Relaxed surfaces of Rh (Amm2)

Miller indices refer to the conventional cell with roughly a = 34.6 Å, b = 2.7 Å, c = 13.9 Å. A slab's termination, or an adsorbate's site, needn't be the most stable one. Unless it was free, the lattice is the bulk crystal's, which may come from another functional.

A (302) slab (Rh92), relaxed in r2SCAN with the first 33 atoms held:
92
Lattice="2.6834 0 0 1.3417 40.4674 0 0 0 26.3009" pbc="T T F"
Rh 2.683 1.45 11.08
Rh 1.342 6.098 11.109
Rh 2.683 16.376 11.175
Rh 1.342 14.093 11.646
Rh 2.683 24.424 11.749
Rh 2.683 27.112 11.936
Rh 2.683 11.798 12.124
Rh 2.683 29.785 12.129
Rh 1.342 22.139 12.223
Rh 2.683 32.463 12.322
Rh 2.683 35.147 12.515
Rh 1.342 9.528 12.59
Rh 2.683 19.867 12.69
Rh 2.683 37.843 12.687
Rh 1.342 0.027 12.916
Rh 2.683 7.245 13.046
Rh 1.342 2.737 13.14
Rh 1.342 17.584 13.161
Rh 2.683 15.305 13.629
Rh 1.342 25.625 13.737
Rh 1.342 28.313 13.926
Rh 1.342 13.026 14.116
Rh 1.342 30.983 14.123
Rh 2.683 23.339 14.215
Rh 1.342 33.665 14.311
Rh 1.342 36.353 14.496
Rh 2.683 10.767 14.577
Rh 1.342 21.065 14.681
Rh 1.342 39.035 14.701
Rh 2.683 1.238 14.882
Rh 1.342 8.479 14.982
Rh 2.683 3.917 15.056
Rh 2.683 18.785 15.151
Rh 1.342 39.508 7.342
Rh 1.342 11.694 7.782
Rh 2.683 21.998 7.841
Rh 2.683 24.689 8.039
Rh 2.683 9.467 8.216
Rh 2.683 27.364 8.229
Rh 1.342 19.767 8.287
Rh 2.683 30.049 8.414
Rh 2.683 32.738 8.608
Rh 1.342 7.29 8.653
Rh 2.683 17.493 8.75
Rh 2.683 35.411 8.809
Rh 2.683 38.012 8.909
Rh 1.342 0.277 9.147
Rh 2.683 5.054 9.054
Rh 1.342 15.224 9.216
Rh 2.683 12.973 9.632
Rh 1.342 23.21 9.76
Rh 1.342 25.904 9.944
Rh 1.342 10.67 10.135
Rh 1.342 28.581 10.133
Rh 2.683 20.943 10.249
Rh 1.342 31.263 10.32
Rh 1.342 33.935 10.526
Rh 2.683 8.358 10.647
Rh 1.342 3.612 10.727
Rh 1.342 18.66 10.711
Rh 1.342 36.616 10.712
Rh 1.342 39.292 10.915
Rh 1.342 16.513 15.615
Rh 2.683 26.843 15.722
Rh 2.683 29.508 15.923
Rh 2.683 14.24 16.068
Rh 2.683 32.182 16.111
Rh 1.342 24.556 16.162
Rh 2.683 34.869 16.306
Rh 1.342 11.953 16.542
Rh 2.683 37.539 16.494
Rh 2.683 22.262 16.649
Rh 2.683 7.15 16.736
Rh 2.683 40.201 16.68
Rh 1.342 2.423 16.843
Rh 1.342 5.054 17.068
Rh 2.683 9.667 17.052
Rh 1.342 19.944 17.177
Rh 2.683 17.683 17.571
Rh 1.342 28.023 17.692
Rh 1.342 30.703 17.833
Rh 1.342 15.4 18.035
Rh 1.342 33.39 18.016
Rh 2.683 25.743 18.134
Rh 1.342 36.071 18.217
Rh 1.342 38.748 18.411
Rh 2.683 13.168 18.496
Rh 2.683 0.947 18.567
Rh 1.342 23.504 18.583
Rh 2.683 3.566 18.761
Rh 1.342 10.936 18.899
Rh 2.683 21.273 19.005

A (111) slab (Rh184), relaxed in r2SCAN with the first 82 atoms held:
184
Lattice="7.1018 0 0 0.507 34.7396 0 0 0 26.7256" pbc="T T F"
Rh 0.477 19.045 11.133
Rh 5.038 8.017 11.174
Rh 6.055 23.444 11.173
Rh 4.528 27.863 11.215
Rh 6.572 5.811 11.302
Rh 2.992 32.247 11.252
Rh 0.978 3.603 11.425
Rh 2.485 1.384 11.547
Rh 3.521 16.804 11.55
Rh 1.998 21.201 11.59
Rh 0.472 25.601 11.63
Rh 5.043 14.584 11.674
Rh 6.066 29.985 11.673
Rh 6.563 12.38 11.8
Rh 0.983 10.171 11.925
Rh 5.043 18.979 12.009
Rh 3.518 23.371 12.048
Rh 6.09 34.14 11.994
Rh 2.507 7.957 12.051
Rh 1.999 27.765 12.09
Rh 0.528 32.16 12.14
Rh 4.021 5.723 12.173
Rh 5.559 3.556 12.305
Rh 0.021 1.336 12.438
Rh 0.983 16.737 12.425
Rh 6.563 21.14 12.466
Rh 5.038 25.547 12.507
Rh 3.514 29.952 12.548
Rh 2.506 14.521 12.55
Rh 4.027 12.314 12.676
Rh 5.548 10.097 12.801
Rh 7.066 7.896 12.926
Rh 2.506 18.909 12.884
Rh 0.983 23.303 12.924
Rh 6.572 27.708 12.968
Rh 4.992 32.058 12.994
Rh 1.492 5.688 13.053
Rh 3.007 3.457 13.175
Rh 4.485 1.307 13.297
Rh 5.548 16.671 13.301
Rh 4.027 21.072 13.342
Rh 7.072 14.451 13.426
Rh 2.507 25.473 13.384
Rh 0.978 29.872 13.423
Rh 1.491 12.252 13.552
Rh 3.011 10.037 13.677
Rh 4.531 7.817 13.801
Rh 7.072 18.846 13.76
Rh 5.548 23.244 13.801
Rh 4.021 27.663 13.842
Rh 6.065 5.611 13.929
Rh 2.485 32.047 13.879
Rh 0.471 3.403 14.052
Rh 1.978 1.184 14.174
Rh 3.014 16.604 14.177
Rh 1.491 21.001 14.218
Rh 4.536 14.384 14.302
Rh 7.066 25.401 14.258
Rh 5.559 29.785 14.301
Rh 6.056 12.18 14.427
Rh 0.476 9.972 14.553
Rh 4.536 18.779 14.636
Rh 5.583 33.94 14.621
Rh 2 7.757 14.679
Rh 3.011 23.171 14.676
Rh 1.492 27.565 14.717
Rh 3.514 5.523 14.801
Rh 7.123 31.96 14.768
Rh 5.052 3.356 14.933
Rh 6.616 1.136 15.066
Rh 0.476 16.537 15.053
Rh 6.056 20.94 15.094
Rh 4.531 25.347 15.135
Rh 1.999 14.321 15.178
Rh 3.007 29.752 15.176
Rh 3.52 12.114 15.303
Rh 5.041 9.897 15.428
Rh 1.999 18.71 15.512
Rh 6.559 7.696 15.554
Rh 0.476 23.103 15.552
Rh 6.065 27.508 15.595
Rh 4.485 31.859 15.621
Rh 2.032 17.128 7.321
Rh 3.514 14.914 7.434
Rh 5.027 12.71 7.551
Rh 6.547 10.495 7.671
Rh 0.972 8.291 7.797
Rh 3.52 19.301 7.762
Rh 2.499 6.095 7.928
Rh 3.992 3.908 8.061
Rh 6.632 17.066 8.122
Rh 5.497 1.717 8.203
Rh 1.018 14.845 8.227
Rh 5.032 21.468 8.215
Rh 2.531 12.662 8.343
Rh 4.051 10.458 8.47
Rh 5.573 8.253 8.587
Rh 1.023 19.249 8.554
Rh 7.105 6.043 8.708
Rh 6.544 23.651 8.671
Rh 1.483 3.842 8.827
Rh 4.125 17.01 8.868
Rh 3.005 1.693 9.003
Rh 5.605 14.797 8.998
Rh 2.537 21.394 9
Rh 7.114 12.591 9.122
Rh 0.958 25.811 9.132
Rh 1.538 10.399 9.249
Rh 5.611 19.18 9.327
Rh 3.058 8.201 9.372
Rh 6.625 34.297 9.448
Rh 4.584 5.987 9.507
Rh 4.045 23.562 9.455
Rh 6.098 3.797 9.607
Rh 2.471 27.976 9.591
Rh 1.054 32.454 9.673
Rh 0.536 1.579 9.783
Rh 1.502 16.934 9.81
Rh 7.121 21.347 9.782
Rh 5.555 25.746 9.916
Rh 3.029 14.742 9.958
Rh 3.974 30.142 10.042
Rh 4.54 12.529 10.074
Rh 6.066 10.314 10.198
Rh 1.537 23.496 10.246
Rh 0.485 8.111 10.321
Rh 3.039 19.08 10.281
Rh 7.069 27.92 10.383
Rh 5.507 32.175 10.407
Rh 2.015 5.908 10.454
Rh 3.529 3.687 10.569
Rh 4.997 1.523 10.695
Rh 6.047 16.871 10.689
Rh 4.551 21.255 10.731
Rh 3.05 25.666 10.695
Rh 1.442 30.1 10.745
Rh 0.458 14.644 10.821
Rh 1.974 12.439 10.942
Rh 3.496 10.226 11.071
Rh 0.957 5.497 15.741
Rh 3.908 1.111 15.929
Rh 2.451 3.268 15.859
Rh 5.084 16.468 15.946
Rh 6.584 14.273 16.017
Rh 3.48 20.883 16.03
Rh 1.982 25.291 15.994
Rh 0.49 29.665 16.023
Rh 0.998 12.059 16.139
Rh 2.515 9.85 16.265
Rh 6.578 18.628 16.348
Rh 4.032 7.635 16.383
Rh 3.495 27.467 16.441
Rh 5.552 5.429 16.517
Rh 4.996 23.048 16.483
Rh 1.99 31.851 16.463
Rh 7.051 3.23 16.647
Rh 1.424 1.026 16.709
Rh 2.565 16.41 16.707
Rh 4.067 14.211 16.792
Rh 0.976 20.801 16.808
Rh 5.581 11.998 16.921
Rh 6.507 25.212 16.946
Rh 5.036 29.589 16.885
Rh 7.11 9.803 17.051
Rh 4.065 18.568 17.125
Rh 1.527 7.596 17.185
Rh 4.995 33.795 17.247
Rh 3.041 5.36 17.302
Rh 2.482 22.985 17.27
Rh 4.56 3.172 17.435
Rh 0.926 27.355 17.396
Rh 6.545 31.776 17.414
Rh 6.035 0.961 17.546
Rh 5.57 20.735 17.591
Rh 3.999 25.144 17.718
Rh 2.434 29.513 17.823
Rh 7.088 22.895 18.053
Rh 5.524 27.31 18.177
Rh 3.977 31.675 18.186
Rh 1.511 25.073 18.515
Rh 7 29.5 18.589
Rh 1.473 31.551 18.944
Rh 3.014 27.24 18.954
Rh 4.502 29.381 19.377

A (704) slab (Rh184), relaxed in r2SCAN with the first 65 atoms held:
184
Lattice="2.6834 0 0 1.3417 84.7508 0 0 0 25.7514" pbc="T T F"
Rh 1.342 64.242 10.949
Rh 1.342 72.323 10.962
Rh 1.342 80.378 10.981
Rh 2.683 24.793 11.276
Rh 2.683 32.851 11.289
Rh 2.683 40.92 11.295
Rh 2.683 43.614 11.292
Rh 2.683 46.295 11.297
Rh 2.683 48.98 11.301
Rh 2.683 51.671 11.304
Rh 2.683 54.372 11.285
Rh 2.683 57.033 11.328
Rh 2.683 59.751 11.359
Rh 2.683 70.084 11.608
Rh 2.683 78.143 11.607
Rh 1.342 20.086 11.797
Rh 1.342 22.594 11.948
Rh 1.342 30.608 11.92
Rh 1.342 38.675 11.929
Rh 2.683 1.906 12.244
Rh 2.683 4.589 12.248
Rh 2.683 7.28 12.246
Rh 2.683 15.344 12.245
Rh 2.683 17.956 12.246
Rh 1.342 67.863 12.227
Rh 1.342 75.902 12.235
Rh 1.342 83.964 12.244
Rh 2.683 9.957 12.252
Rh 2.683 12.645 12.26
Rh 2.683 28.351 12.558
Rh 2.683 36.441 12.555
Rh 2.683 65.61 12.793
Rh 2.683 73.661 12.871
Rh 2.683 81.717 12.881
Rh 1.342 26.12 13.183
Rh 1.342 34.197 13.186
Rh 1.342 42.258 13.193
Rh 1.342 44.953 13.193
Rh 1.342 47.63 13.201
Rh 1.342 50.319 13.2
Rh 1.342 53.013 13.196
Rh 1.342 55.702 13.211
Rh 1.342 58.379 13.204
Rh 1.342 61.064 13.188
Rh 1.342 71.427 13.496
Rh 1.342 79.48 13.507
Rh 2.683 23.875 13.799
Rh 2.683 31.956 13.813
Rh 2.683 40.011 13.831
Rh 1.342 0.553 14.145
Rh 1.342 3.247 14.142
Rh 1.342 5.928 14.147
Rh 1.342 14.005 14.136
Rh 2.683 69.177 14.126
Rh 2.683 77.235 14.14
Rh 1.342 8.613 14.151
Rh 1.342 11.304 14.154
Rh 1.342 16.666 14.178
Rh 1.342 19.384 14.21
Rh 1.342 29.717 14.459
Rh 1.342 37.776 14.457
Rh 1.342 64.47 14.648
Rh 1.342 66.978 14.798
Rh 1.342 74.992 14.771
Rh 1.342 83.059 14.779
Rh 1.342 69.589 7.305
Rh 2.683 22.179 7.61
Rh 2.683 30.146 7.61
Rh 2.683 38.229 7.567
Rh 2.683 40.929 7.571
Rh 2.683 43.612 7.573
Rh 2.683 46.302 7.574
Rh 2.683 48.992 7.574
Rh 2.683 51.689 7.58
Rh 2.683 54.355 7.603
Rh 2.683 57 7.614
Rh 2.683 67.399 7.863
Rh 2.683 75.421 7.922
Rh 1.342 27.964 8.186
Rh 1.342 36.04 8.166
Rh 2.683 1.911 8.521
Rh 2.683 4.597 8.522
Rh 2.683 7.282 8.524
Rh 2.683 9.984 8.534
Rh 1.342 65.192 8.464
Rh 1.342 73.239 8.485
Rh 1.342 81.273 8.517
Rh 1.342 83.974 8.518
Rh 2.683 12.648 8.556
Rh 2.683 15.283 8.56
Rh 2.683 25.786 8.796
Rh 2.683 33.798 8.797
Rh 2.683 71.028 9.04
Rh 2.683 60.646 9.064
Rh 2.683 79.081 9.098
Rh 2.683 63.021 9.158
Rh 1.342 23.571 9.309
Rh 1.342 31.574 9.351
Rh 1.342 39.576 9.387
Rh 1.342 42.272 9.388
Rh 1.342 44.953 9.391
Rh 1.342 47.646 9.389
Rh 1.342 50.327 9.398
Rh 1.342 53.003 9.412
Rh 1.342 55.718 9.43
Rh 1.342 58.411 9.371
Rh 1.342 19.032 9.476
Rh 1.342 68.732 9.723
Rh 1.342 76.854 9.659
Rh 2.683 21.261 9.862
Rh 2.683 29.311 10.038
Rh 2.683 37.349 10.048
Rh 1.342 0.567 10.335
Rh 1.342 3.244 10.343
Rh 1.342 5.935 10.341
Rh 1.342 8.619 10.343
Rh 1.342 16.703 10.311
Rh 2.683 82.625 10.329
Rh 1.342 11.295 10.364
Rh 1.342 13.998 10.389
Rh 2.683 66.493 10.363
Rh 2.683 74.58 10.36
Rh 1.342 27.046 10.687
Rh 1.342 35.101 10.656
Rh 2.683 21.413 13.845
Rh 2.683 27.474 15.064
Rh 2.683 35.538 15.059
Rh 2.683 43.618 15.066
Rh 2.683 46.287 15.098
Rh 2.683 48.962 15.108
Rh 2.683 51.654 15.097
Rh 2.683 54.337 15.098
Rh 2.683 57.015 15.135
Rh 2.683 59.694 15.076
Rh 2.683 62.332 15.055
Rh 2.683 72.746 15.375
Rh 2.683 80.804 15.392
Rh 1.342 25.252 15.702
Rh 1.342 33.276 15.692
Rh 1.342 41.346 15.699
Rh 1.342 22.541 15.841
Rh 2.683 1.891 16.032
Rh 2.683 4.587 16.035
Rh 2.683 12.641 16.031
Rh 2.683 15.331 16.036
Rh 1.342 70.528 16.002
Rh 2.683 7.264 16.06
Rh 2.683 9.95 16.057
Rh 1.342 78.528 16.082
Rh 2.683 18.021 16.176
Rh 2.683 31.014 16.395
Rh 2.683 39.083 16.396
Rh 1.342 20.21 16.621
Rh 2.683 68.304 16.617
Rh 2.683 76.308 16.634
Rh 2.683 84.343 16.726
Rh 1.342 28.78 16.942
Rh 1.342 36.836 16.937
Rh 1.342 47.606 16.919
Rh 1.342 50.314 16.915
Rh 1.342 52.989 16.922
Rh 1.342 55.655 16.936
Rh 1.342 58.387 16.905
Rh 1.342 61.026 16.921
Rh 1.342 44.921 16.974
Rh 1.342 63.543 17.018
Rh 1.342 74.068 17.247
Rh 1.342 82.147 17.261
Rh 2.683 26.594 17.53
Rh 2.683 23.973 17.558
Rh 2.683 34.634 17.552
Rh 2.683 42.727 17.56
Rh 2.683 79.958 17.819
Rh 1.342 3.244 17.899
Rh 1.342 5.896 17.866
Rh 1.342 8.607 17.872
Rh 1.342 11.309 17.862
Rh 1.342 13.952 17.866
Rh 1.342 16.583 17.885
Rh 2.683 71.872 17.875
Rh 1.342 32.451 18.123
Rh 1.342 40.536 18.118
Rh 2.683 1.055 18.449
Rh 1.342 69.673 18.423
